Relaxed structures: amorphous SiO2/HfO2 with an oxide layer of 50% Lu and 50% Zr

Each slab has the added oxide between SiO2 below and HfO2 above. Learned potentials melted, quenched and relaxed it. DFT then relaxed only its middle, for up to 12 steps.

A slab (Hf24Lu4O110Si24Zr4), relaxed in r2SCAN:
166
Lattice="10.5 0 0 0 10.5 0 0 0 29" pbc="T T F"
O 6.88 1.986 5.271
O 9.453 3.037 5.261
O 0.9 5.006 5.365
O 8.8 5.603 5.486
O 7.811 8.13 5.506
O 8.746 0.333 5.644
O 3.539 5.602 5.662
Si 8.409 1.913 5.847
O 6.226 5.941 5.765
O 4.389 0.881 5.924
Si 9.922 4.499 5.881
O 1.839 7.519 5.875
O 4.967 3.49 5.97
Si 2.026 5.938 6.128
Si 7.684 6.596 6.108
Si 5.539 1.998 6.194
O 10.185 8.838 6.194
O 2.057 10.131 6.176
Si 4.941 5.082 6.281
Si 8.664 9.329 6.255
Si 1.22 8.806 6.618
Si 3.386 0.126 6.965
O 8.416 2.32 7.418
O 10.035 4.465 7.51
O 5.978 1.661 7.74
O 1.813 5.718 7.729
O 7.998 6.759 7.722
O 3.985 9.291 7.651
O 8.048 9.364 7.775
O 4.933 5.23 7.884
O 3.024 1.074 8.209
O 1.264 8.725 8.239
O 1.68 3.224 8.307
Si 0.859 4.606 8.424
O 5.887 7.891 8.433
Si 7.259 2.281 8.534
Si 7.469 8.053 8.574
Si 4.512 8.521 8.952
Si 1.793 1.835 9.065
O 6.889 3.747 9.06
O 0.239 1.366 9.208
Si 5.578 4.683 9.286
O 3.408 7.317 9.337
O 8.034 1.308 9.632
Si 0.984 9.132 9.79
O 1.116 5.282 9.893
O 9.955 9.647 9.874
O 4.438 3.768 9.979
Si 9.502 0.713 10.102
Si 2.196 6.549 10.19
O 7.72 7.879 10.17
O 4.753 9.46 10.222
O 6.053 5.824 10.345
O 2.202 10.117 10.369
O 2.195 2.366 10.554
O 1.109 7.733 10.613
Si 3.696 2.789 11.035
O 4.351 1.31 11.11
Si 3.692 10.318 11.114
Si 7.113 6.759 11.219
O 2.822 6.257 11.623
O 9.543 0.879 11.692
O 8.416 6.032 11.826
O 3.453 3.607 12.38
O 6.101 7.349 12.39
O 3.775 9.75 12.608
O 0.452 5.388 12.722
O 0.585 9.355 12.735
O 6.208 4.392 12.817
Lu 4.486 5.548 12.792
Si 10.381 0.273 13.008
Lu 1.377 7.483 13.029
Lu 1.4 3.39 13.14
Si 9.391 5.65 13.099
O 0.902 1.445 13.335
Zr 5.251 8.833 13.615
O 8.8 4.385 13.9
O 3.502 7.311 13.867
O 6.757 10.04 13.947
O 9.568 7.016 14.015
O 9.315 0.093 14.228
Zr 6.853 4.161 14.568
O 2.413 3.337 14.865
O 4.786 5.288 14.963
Si 7.983 10.225 15.033
O 5.756 2.743 15.571
O 5.135 8.526 15.591
O 7.274 5.683 15.868
Hf 3.701 7.06 15.871
O 8.086 8.831 15.905
Hf 3.862 3.72 15.999
Zr 8.988 6.776 15.991
O 1.995 8.188 15.994
O 7.666 0.868 16.153
O 10.357 5.423 16.323
O 2.797 5.42 16.675
Hf 6.644 1.979 17.441
Lu 6.417 8.768 17.484
O 3.007 2.738 17.578
O 7.9 3.702 17.609
O 5.033 6.909 17.654
O 10.257 7.458 17.677
Hf 1.238 8.929 17.683
O 0.061 0.182 17.776
O 5.546 0.273 17.811
O 5.293 3.74 17.798
O 7.757 7.047 17.835
Hf 1.112 5.545 17.889
O 0.418 3.535 18.099
Zr 6.686 5.311 18.08
O 2.611 10.361 18.185
Hf 1.437 1.716 18.364
O 2.257 7.467 18.578
O 8.087 1.694 18.993
Hf 9.214 3.567 19.23
O 7.966 9.092 19.187
Hf 4.219 0.241 19.349
O 2.784 5.116 19.321
Hf 9.251 0.083 19.37
Hf 3.954 3.494 19.367
Hf 3.951 6.868 19.403
Hf 9.102 7.245 19.382
O 8.057 5.301 19.585
O 0.021 5.561 19.684
O 4.924 8.813 19.691
O 5.353 1.922 19.809
O 5.337 5.346 19.821
O 0.049 8.876 19.812
O 0.007 1.818 19.873
O 2.753 1.835 19.861
O 4.13 0.118 21.472
O 9.379 0.115 21.468
O 4.128 3.615 21.473
O 9.377 3.611 21.464
O 4.128 7.115 21.471
O 9.376 7.114 21.465
O 1.409 0.114 21.663
O 6.659 0.12 21.667
O 1.408 3.617 21.66
O 6.657 3.618 21.666
O 1.408 7.115 21.664
O 6.657 7.119 21.672
Hf 0.294 1.865 21.945
Hf 0.295 5.364 21.946
Hf 0.295 8.865 21.948
Hf 5.543 1.868 21.956
Hf 5.545 5.368 21.956
Hf 5.546 8.869 21.954
Hf 2.881 0.115 23.055
Hf 8.133 0.117 23.055
Hf 2.879 3.615 23.055
Hf 8.133 3.615 23.053
Hf 2.882 7.114 23.056
Hf 8.135 7.115 23.056
O 4.179 1.865 23.432
O 9.431 1.866 23.425
O 4.18 5.366 23.431
O 9.431 5.363 23.421
O 4.179 8.865 23.428
O 9.431 8.86 23.424
O 1.736 1.868 23.471
O 6.988 1.869 23.48
O 1.736 5.365 23.477
O 6.99 5.366 23.482
O 1.737 8.866 23.478
O 6.989 8.871 23.482

A slab (Hf24Lu4O110Si24Zr4), relaxed in r2SCAN:
166
Lattice="10.5 0 0 0 10.5 0 0 0 30" pbc="T T F"
O 8.882 0.385 5.485
O 0.942 1.291 5.578
O 3.593 0.827 5.712
O 0.524 9.231 5.707
O 6.196 0.616 5.797
O 0.556 6.672 5.939
Si 10.387 0.167 6.065
O 2.601 3.229 6.22
Si 7.65 1.052 6.33
Si 2.325 1.642 6.321
O 7.774 2.646 6.278
O 9.667 4.363 6.436
O 2.803 8.039 6.444
O 5.389 7.23 6.627
Si 1.197 8.036 6.56
Si 4.857 0.524 6.695
O 7.023 5.058 6.701
O 4.294 5.002 7.032
Si 0.125 5.529 7.006
Si 8.195 3.984 7.057
Si 5.708 5.776 7.288
Si 4.173 8.086 7.304
Si 2.924 4.26 7.435
O 4.696 9.592 7.397
O 10.269 0.291 7.675
O 1.544 5.079 7.666
O 7.701 0.554 7.882
O 2.305 1.253 7.924
O 4.858 1.587 7.953
O 9.619 6.216 8.099
O 0.794 8.129 8.157
O 8.791 8.791 8.579
Si 8.999 10.402 8.585
O 8.339 3.732 8.653
Si 3.509 1.893 8.831
O 3.242 3.494 8.84
O 3.883 7.493 8.798
Si 9.894 7.629 8.836
O 5.988 5.991 8.876
Si 4.959 6.816 9.813
O 9.3 0.249 10.169
O 3.612 1.24 10.3
Si 8.234 3.755 10.268
O 10.071 7.726 10.425
O 9.807 4.065 10.615
O 5.854 7.873 10.689
O 4.274 5.764 10.804
O 7.828 2.276 10.856
O 7.071 4.659 10.937
O 6.918 10.283 11.045
O 1.815 9.971 11.245
Si 8.176 0.786 11.289
Si 3.174 0.226 11.503
Si 6.009 9.114 11.69
Lu 10.431 9.249 11.741
O 4.495 9.744 11.925
Si 10.491 4.481 12.012
Zr 5.417 4.825 12.089
O 0.749 5.915 12.108
O 0.984 3.34 12.59
O 8.913 0.514 12.692
O 3.162 1.017 12.921
O 9.166 4.801 12.881
O 4.175 3.555 13.121
O 6.532 8.833 13.225
O 5.105 6.34 13.35
O 9.488 7.772 13.313
Si 0.331 6.791 13.419
O 1.516 7.983 13.469
O 6.26 1.433 13.735
Hf 2.325 2.638 13.839
O 6.816 4.224 13.76
Lu 4.824 10.366 14.144
Si 8.336 4.622 14.224
Hf 5.441 2.985 14.706
O 0.432 5.917 14.744
Lu 8.146 1.166 14.777
Zr 7.844 8.118 14.82
O 0.997 1.427 14.916
O 9.074 3.304 14.905
Si 4.761 6.33 14.905
Si 2.277 8.146 14.932
O 8.255 6.031 15.038
O 3.131 9.482 15.001
O 3.247 6.858 15.243
O 9.145 9.724 15.178
O 3.927 1.72 15.357
O 2.08 3.84 15.502
O 4.731 4.833 15.591
O 5.93 7.197 15.663
O 6.526 9.885 15.699
O 6.841 2.527 16.043
O 1.033 8.357 15.991
Hf 0.401 10.392 16.031
Zr 0.164 3.171 16.281
Lu 10.264 6.631 16.593
O 9.806 1.372 16.833
O 8.387 7.7 16.972
Zr 3.172 4.782 17.213
O 9.836 4.654 17.26
Si 6.373 10.093 17.33
Hf 3.315 1.418 17.384
O 1.842 0.014 17.489
O 5.028 0.46 17.642
O 1.674 6.06 17.592
Hf 6.343 6.528 17.621
O 4.433 3.133 17.745
O 7.494 0.718 17.768
O 1.738 2.889 17.779
Hf 6.376 2.706 17.934
O 7.136 4.6 17.907
O 4.517 6.133 17.884
O 6.407 8.65 18.104
O 10.027 9.633 18.805
O 9.969 6.787 19.009
O 9.641 2.935 19.074
Hf 8.453 8.296 19.084
Hf 8.952 4.86 19.215
Hf 8.923 1.039 19.361
O 2.967 1.16 19.477
O 2.822 4.665 19.49
O 7.344 6.531 19.515
Hf 1.524 10.063 19.467
Hf 1.486 6.325 19.558
O 2.366 8.201 19.644
O 7.212 2.526 19.712
Hf 1.183 2.966 19.752
O 7.618 9.956 19.901
O 0.401 1.109 20.125
O 0.334 4.753 20.18
O 4.853 6.443 20.848
O 4.854 9.898 20.844
O 4.846 2.934 20.856
O 8.278 4.667 21.23
O 8.376 8.041 21.284
Hf 3.923 1.164 21.412
O 8.402 1.238 21.356
O 2.392 2.911 21.436
Hf 3.904 4.678 21.39
Hf 3.862 8.179 21.402
O 2.402 9.977 21.433
O 2.429 6.396 21.452
Hf 6.809 2.919 21.695
Hf 6.808 6.422 21.694
Hf 6.809 9.92 21.698
O 5.919 1.169 22.32
O 5.92 4.67 22.313
O 5.918 8.169 22.321
O 10.394 2.91 22.351
O 10.393 6.415 22.354
O 10.393 9.914 22.363
Hf 9.331 1.167 23.067
Hf 9.332 4.668 23.054
Hf 9.331 8.168 23.063
O 2.971 1.166 23.24
O 2.973 4.67 23.239
Hf 1.645 2.915 23.287
Hf 1.646 6.416 23.289
O 2.975 8.168 23.251
Hf 1.646 9.913 23.293
O 8.117 2.917 23.414
O 8.115 6.412 23.41
O 8.114 9.914 23.42
O 0.605 1.168 24.136
O 0.606 4.663 24.127
O 0.604 8.162 24.134

A slab (Hf24Lu4O110Si24Zr4), relaxed in r2SCAN:
166
Lattice="10.5 0 0 0 10.5 0 0 0 29" pbc="T T F"
O 8.595 2.858 5.054
O 0.786 3.398 5.23
O 10.207 0.818 5.319
O 5.875 2.416 5.376
O 2.65 5.409 5.393
O 3.262 2.797 5.529
O 3.583 8.041 5.602
O 1.741 9.798 5.595
Si 10.053 2.413 5.657
O 4.184 0.282 5.815
Si 2.167 3.931 5.934
Si 7.246 3.088 5.955
O 9.866 8.601 6.013
Si 4.482 1.883 6.06
Si 0.245 10.005 6.129
O 7.181 4.684 6.238
O 5.073 6.066 6.167
Si 3.532 6.531 6.207
O 7.477 7.368 6.204
Si 3.209 9.513 6.19
Si 6.567 6.095 6.741
Si 8.673 8.107 7.037
O 10.048 2.59 7.267
O 7.49 2.323 7.365
O 4.572 2.184 7.649
O 2.063 4.099 7.568
O 2.935 6.519 7.727
O 0.291 10.341 7.719
O 3.147 9.309 7.792
O 8.343 9.506 7.831
Si 8.811 2.454 8.287
O 8.938 7.068 8.306
O 6.499 6.269 8.362
Si 2.335 5.307 8.639
Si 9.527 10.202 8.729
Si 4.657 1.456 9.065
O 5.112 10.363 9.102
O 8.984 1.148 9.201
Si 3.508 9.96 9.222
O 8.978 3.736 9.253
Si 7.67 6.816 9.337
O 3.102 1.05 9.474
O 3.412 4.519 9.643
O 1.389 6.099 9.711
O 5.611 2.334 9.977
O 9.754 9.375 10.103
O 7.385 8.173 10.154
O 2.915 9.049 10.384
O 7.846 5.672 10.462
Si 8.552 4.269 10.694
Zr 2.221 7.37 11.078
Si 8.544 8.837 11.116
Si 3.784 4.828 11.196
O 3.935 6.44 11.309
O 7.593 3.09 11.364
Si 5.983 2.694 11.503
O 5.025 3.966 11.769
O 7.903 10.131 11.865
O 9.573 4.405 11.951
O 9.141 7.715 12.055
O 2.541 4.515 12.217
O 5.915 1.33 12.373
O 1.382 7.547 12.856
Si 7.016 0.309 13.039
Lu 10.081 6.315 13.245
Zr 8.591 3.173 13.431
O 6.792 3.702 13.684
Si 2.378 4.182 13.8
O 2.288 2.559 13.918
O 7.96 1.226 14.002
O 6.343 9.662 13.953
O 0.984 4.827 14.307
O 1.395 0.152 14.634
O 10.194 2.291 14.631
O 8.898 4.75 14.752
O 3.537 4.831 14.756
Hf 1.401 8.604 14.848
Si 1.254 1.735 14.878
O 10.1 7.692 14.857
O 7.129 7.387 15.218
O 2.95 7.411 15.28
Si 6.789 8.982 15.367
Lu 6.595 4.779 15.455
Si 3.446 6.015 15.947
O 8.262 9.495 15.966
Zr 10.427 4.147 16.094
Lu 8.404 1.214 16.297
O 1.445 2.433 16.373
O 6.734 2.785 16.514
O 5.006 5.95 16.468
Zr 8.81 7.369 16.502
O 5.746 9.439 16.507
O 1.05 8.934 16.737
O 10.335 6.013 16.789
O 7.664 5.635 17.113
O 9.385 2.899 17.182
O 2.423 5.618 17.156
O 9.865 0.563 18.227
O 7.341 0.688 18.209
O 7.349 7.94 18.23
Hf 6.139 6.188 18.327
O 4.822 0.882 18.38
Hf 6.174 2.437 18.368
O 9.854 7.791 18.408
Lu 0.823 2.252 18.474
O 5.268 4.278 18.511
Hf 0.983 6.24 18.527
O 4.813 7.778 18.455
Hf 0.651 9.486 18.542
Hf 5.981 9.552 18.492
O 0.259 4.354 18.701
O 1.965 0.381 19.065
O 1.86 8.05 19.276
O 2.629 2.789 19.541
O 7.71 2.761 19.669
O 7.699 5.861 19.79
Hf 8.665 0.75 19.886
Hf 9.096 4.301 19.93
O 2.543 5.772 19.856
Hf 3.618 0.976 19.951
Hf 3.853 4.279 19.967
Hf 3.623 7.602 20.008
Hf 8.595 7.773 19.978
O 7.448 9.558 20.141
O 4.579 9.56 20.313
O 10.109 2.417 20.401
O 5.02 6.075 20.421
O 10.165 6.138 20.422
O 10.03 9.543 20.399
O 4.999 2.505 20.457
O 3.73 0.786 22.066
O 8.98 0.792 22.06
O 3.726 4.29 22.064
O 8.975 4.292 22.061
O 3.729 7.79 22.067
O 8.978 7.783 22.064
O 1.006 0.785 22.262
O 6.258 0.786 22.253
O 1.004 4.286 22.267
O 6.253 4.286 22.254
O 1.006 7.78 22.265
O 6.255 7.787 22.255
Hf 5.14 2.535 22.545
Hf 10.391 2.535 22.548
Hf 5.139 6.036 22.544
Hf 5.139 9.537 22.548
Hf 10.393 9.533 22.547
Hf 10.389 6.033 22.554
Hf 7.727 0.786 23.643
Hf 7.724 4.285 23.645
Hf 7.724 7.785 23.646
Hf 2.477 0.784 23.651
Hf 2.478 4.284 23.652
Hf 2.477 7.782 23.654
O 3.77 2.535 24.018
O 9.018 2.538 24.016
O 3.773 6.036 24.02
O 9.019 6.035 24.025
O 3.77 9.538 24.023
O 9.019 9.539 24.014
O 1.328 2.534 24.078
O 6.577 2.536 24.071
O 1.33 6.033 24.084
O 6.577 6.036 24.069
O 1.328 9.532 24.077
O 6.578 9.537 24.072

A slab (Hf24Lu4O110Si24Zr4), relaxed in r2SCAN:
166
Lattice="10.5 0 0 0 10.5 0 0 0 29" pbc="T T F"
O 2.804 2.815 5.192
O 8.186 3.61 5.173
O 5.684 2.677 5.34
O 4.209 0.537 5.403
O 9.304 6.249 5.43
O 0.268 4.088 5.513
O 7.726 0.898 5.557
O 0.856 7.983 5.615
Si 4.201 2.12 5.765
Si 7.235 2.443 5.848
Si 9.264 4.665 5.847
O 6.186 9.282 5.836
O 3.549 8.567 5.923
O 8.827 8.846 5.856
Si 1.425 3.113 6.084
Si 9.853 7.605 6.166
Si 4.667 9.713 6.224
Si 7.643 9.903 6.249
O 0.707 1.694 6.478
Si 2.077 8.446 6.598
O 1.689 9.894 7.203
O 4.124 2.274 7.371
O 8.797 4.752 7.401
O 7.365 2.613 7.47
O 1.978 3.761 7.469
Si 0.971 0.713 7.76
O 2.145 7.383 7.831
O 10.065 7.369 7.792
O 4.688 10.034 7.812
O 7.71 10.076 7.859
Si 2.926 2.761 8.338
Si 7.881 3.848 8.388
O 10.11 0.345 8.523
O 1.993 1.491 8.768
Si 0.854 7.152 8.796
Si 8.586 0.473 8.923
O 7.18 4.78 9.437
Si 4.834 10.473 9.404
O 8.323 2.228 9.494
O 0.859 5.705 9.485
O 3.626 3.468 9.558
O 6.099 1.007 9.671
O 0.817 8.358 9.866
O 3.707 0.788 10.123
O 4.943 9.096 10.286
O 8.261 0.02 10.435
O 1.042 3.217 10.616
Si 7.284 1.35 10.707
Si 1.204 4.797 10.823
Si 3.855 3.902 11.115
Si 6.753 4.929 11.05
Lu 2.064 1.41 11.214
O 5.491 3.929 11.164
O 2.781 5.142 11.233
O 0.338 0.052 11.336
Si 0.975 9.05 11.329
O 6.197 6.375 11.43
O 2.544 9.49 11.562
Si 4.123 9.103 11.702
O 8.078 4.579 11.881
O 0.144 5.301 11.942
O 7.417 1.76 12.204
O 3.389 2.817 12.226
O 4.109 7.642 12.351
O 0.497 8.059 12.465
O 4.774 10.232 12.674
Si 9.422 4.722 12.83
Si 5.302 6.644 12.804
Lu 9.412 0.828 12.879
O 8.72 9.47 13.347
O 9.753 3.261 13.418
O 4.747 5.285 13.423
O 6.301 7.511 13.719
O 0.818 0.81 14.04
O 9.145 5.866 13.984
Zr 9.69 7.995 13.989
Si 4.891 0.118 14.248
Lu 3.812 3.606 14.294
O 5.142 1.749 14.42
O 6.254 9.924 14.849
O 1.804 3.528 14.944
O 8.819 1.443 14.958
O 3.525 10.206 14.988
Si 6.56 8.293 15.117
Zr 7.053 2.216 15.216
Zr 0.017 2.605 15.333
O 0.503 8.512 15.397
O 8.085 7.758 15.499
Hf 1.626 10.155 15.527
O 7.192 4.168 15.727
O 10.269 4.48 16.182
Zr 8.523 5.724 16.175
O 5.529 7.83 16.221
O 3.83 4.438 16.261
O 1.058 1.288 16.529
Hf 1.9 4.611 16.8
O 6.666 1.774 16.977
Lu 5.608 4.418 17.607
O 7.12 6.123 17.616
O 1.658 9.541 17.706
O 9.558 6.44 17.829
O 9.49 2.283 17.881
O 1.815 6.305 17.901
O 6.915 9.596 18.045
O 4.392 9.638 18.097
O 9.665 9.592 18.135
O 4.597 2.511 18.201
O 4.566 6.183 18.235
Hf 5.69 7.906 18.225
O 1.87 3.434 18.303
Hf 5.683 0.745 18.418
Hf 0.263 0.79 18.356
Hf 0.426 7.902 18.352
O 7.138 4.163 19.208
O 1.877 0.932 19.549
Hf 8.3 6.019 19.465
Hf 2.983 9.668 19.524
Hf 3.184 2.597 19.571
Hf 8.459 2.701 19.562
Hf 3.141 6.307 19.577
Hf 8.225 9.569 19.577
O 7.159 1.005 19.712
O 7.129 7.725 19.708
O 1.811 7.98 19.81
O 9.644 7.828 20.009
O 4.339 7.944 20.02
O 4.348 0.809 20.08
O 9.643 0.849 20.09
O 3.933 4.435 20.07
O 9.543 4.413 20.077
O 3.141 2.63 21.703
O 8.392 2.638 21.706
O 3.146 6.136 21.702
O 8.394 6.134 21.708
O 3.144 9.641 21.707
O 8.395 9.635 21.707
O 0.419 2.636 21.903
O 5.67 2.633 21.9
O 0.422 6.134 21.896
O 5.672 6.136 21.904
O 0.421 9.634 21.904
O 5.674 9.635 21.898
Hf 4.555 0.883 22.191
Hf 9.807 0.884 22.191
Hf 4.559 4.384 22.186
Hf 9.806 4.385 22.191
Hf 4.56 7.886 22.188
Hf 9.808 7.884 22.191
Hf 1.893 2.633 23.29
Hf 7.14 2.634 23.291
Hf 1.894 6.133 23.286
Hf 7.144 6.134 23.294
Hf 1.893 9.634 23.292
Hf 7.143 9.634 23.29
O 0.745 0.885 23.718
O 3.186 0.886 23.666
O 5.994 0.884 23.717
O 8.435 0.887 23.662
O 0.747 4.387 23.716
O 3.188 4.383 23.656
O 5.995 4.384 23.715
O 8.437 4.386 23.666
O 0.747 7.882 23.717
O 3.188 7.886 23.658
O 5.996 7.888 23.718
O 8.438 7.884 23.664

A slab (Hf24Lu4O110Si24Zr4), relaxed in r2SCAN:
166
Lattice="10.5 0 0 0 10.5 0 0 0 29" pbc="T T F"
O 7.322 1.73 5.289
O 6.641 9.567 5.369
O 9.236 10.458 5.398
O 0.609 8.67 5.514
O 7.77 4.581 5.607
O 7.495 7.1 5.555
Si 7.697 0.242 5.841
O 1.306 0.767 5.758
O 10.034 6.24 5.821
O 2.22 6.694 6.015
O 4.83 7.526 5.957
Si 6.352 8.117 6.101
Si 0.179 10.134 6.052
O 3.028 2.708 6.228
Si 7.357 3.101 6.196
Si 8.454 5.959 6.197
O 4.219 4.967 6.317
Si 0.727 7.261 6.315
Si 3.73 6.478 6.581
O 5.844 3.1 6.813
Si 1.938 1.7 6.93
Si 4.263 3.494 6.984
O 8.655 2.882 7.124
O 7.672 0.173 7.476
O 0.671 2.4 7.731
O 6.643 8.289 7.684
O 0.143 10.117 7.683
O 8.443 6.073 7.83
O 0.541 7.594 7.915
O 2.887 0.908 8.016
O 3.634 6.554 8.179
Si 9.725 2.888 8.312
Si 7.491 9.409 8.484
O 3.903 3.24 8.576
Si 0.024 8.908 8.763
O 10.012 4.357 8.946
O 8.901 8.793 8.941
O 7.219 4.323 9.211
Si 8.573 5.207 9.182
Si 3.476 1.719 9.259
O 9.331 1.853 9.492
Si 3.827 7.299 9.639
O 4.377 8.842 9.654
O 4.821 1.014 9.762
O 6.76 9.845 9.866
Lu 5.354 4.411 9.996
O 2.341 7.323 10.134
O 0.66 9.02 10.222
Si 5.238 10.029 10.339
O 2.482 1.942 10.469
O 8.529 6.105 10.534
O 4.793 6.354 10.572
Si 9.563 2.197 11.061
O 0.345 3.196 11.205
O 2.977 4.309 11.4
Si 1.414 7.891 11.351
Si 1.936 3.096 11.503
O 8.276 3.059 11.526
O 0.302 6.707 11.579
O 9.665 0.856 11.93
Si 9.233 6.715 11.853
O 5.022 10.093 11.948
O 5.881 4.055 11.972
O 8.717 8.2 12.258
O 2.605 7.229 12.536
Si 7.038 3.074 12.554
O 1.057 9.006 12.618
Lu 4.094 5.619 12.734
O 6.53 1.554 12.771
O 1.936 2.549 13.024
Zr 9.663 9.736 13.055
O 8.987 5.786 13.182
Si 5.415 0.482 13.269
O 7.695 3.625 13.943
O 4.246 1.284 14.033
Si 8.954 4.603 14.243
Si 1.032 2.575 14.341
O 10.331 3.712 14.314
Hf 1.888 7.934 14.292
O 4.474 6.921 14.434
O 6.001 9.956 14.403
O 4.73 4.235 14.469
O 0.509 1.096 14.661
O 8.569 10.397 14.699
O 0.066 8.743 14.906
O 1.64 6.177 15.204
O 3.046 9.148 15.247
Zr 4.289 2.62 15.511
O 2.076 3.061 15.505
Hf 4.897 8.571 15.541
O 8.559 5.079 15.779
O 6.791 7.346 15.805
O 6.476 2.207 15.922
Lu 5.365 5.625 15.983
Zr 10.202 10.377 16.028
Hf 7.119 0.334 16.185
Zr 1.569 4.825 16.578
O 8.87 1.429 16.819
Hf 8.157 3.307 16.923
O 3.667 4.479 16.919
Hf 8.401 7.27 16.938
O 5.405 9.985 16.934
O 10.392 3.746 17.234
O 4.556 7.277 17.2
O 8.533 9.28 17.173
O 10.349 6.882 17.434
O 4.175 2.027 17.479
O 6.389 4.335 17.581
O 0.38 0.101 17.881
O 6.98 0.769 18.375
O 1.858 4.888 18.645
O 7.58 6.589 18.603
O 3.082 10.345 18.737
Hf 5 0.429 18.761
Hf 3.658 3.52 18.773
O 8.431 3.643 18.882
Lu 8.872 0.188 19.003
O 2.371 7.649 19.046
Hf 4.248 7.367 19.104
O 1.986 2.452 19.19
Hf 0.191 3.709 19.22
Hf 0.508 7.242 19.268
Hf 1.491 0.53 19.43
Hf 6.949 4.907 19.367
O 4.838 5.388 19.671
O 5.035 9.035 19.78
O 10.171 9.012 19.83
O 10.1 1.81 19.851
O 4.797 2.188 19.86
O 10.083 5.534 19.899
O 0.982 0.274 21.481
O 6.231 0.274 21.471
O 0.981 3.772 21.478
O 6.229 3.777 21.471
O 0.983 7.277 21.477
O 6.231 7.273 21.469
O 3.704 0.277 21.663
O 8.957 0.275 21.671
O 3.7 3.775 21.663
O 8.955 3.776 21.67
O 3.705 7.275 21.67
O 8.953 7.278 21.665
Hf 4.82 2.027 21.95
Hf 10.072 2.026 21.962
Hf 4.817 5.524 21.952
Hf 10.068 5.528 21.956
Hf 4.82 9.027 21.95
Hf 10.072 9.025 21.961
Hf 2.238 0.274 23.062
Hf 7.484 0.273 23.057
Hf 2.234 3.773 23.06
Hf 7.481 3.775 23.057
Hf 2.234 7.275 23.061
Hf 7.481 7.274 23.055
O 0.94 2.026 23.438
O 6.188 2.027 23.424
O 0.936 5.529 23.429
O 6.184 5.525 23.427
O 0.942 9.024 23.436
O 6.188 9.026 23.425
O 3.383 2.025 23.479
O 8.629 2.025 23.483
O 3.378 5.521 23.481
O 8.626 5.527 23.48
O 3.384 9.028 23.48
O 8.63 9.023 23.484
